Relaxed crystal structures

Sn4SbTe3 (I4/mmm), relaxed in r2SCAN+rVV10:
{"group": "I4/mmm", "cell": {"a": 6.233, "c": 12.616}, "sites": [["Sn", "4c", 0, 0.5, 0], ["Sn", "4e", 0, 0, 0.2428], ["Sb", "2a", 0, 0, 0], ["Te", "2b", 0, 0, 0.5], ["Te", "4d", 0, 0.5, 0.25]]}

Ni6AlTe2 (I4mm), relaxed in r2SCAN+rVV10:
{"group": "I4mm", "cell": {"a": 3.676, "c": 18.846}, "sites": [["Ni", "2a", 0, 0, 0], ["Ni", "2a", 0, 0, 0.3074], ["Ni", "4b", 0, 0.5, 0.0878], ["Ni", "4b", 0, 0.5, 0.4111], ["Al", "2a", 0, 0, 0.4993], ["Te", "2a", 0, 0, 0.1746], ["Te", "2a", 0, 0, 0.8171]]}
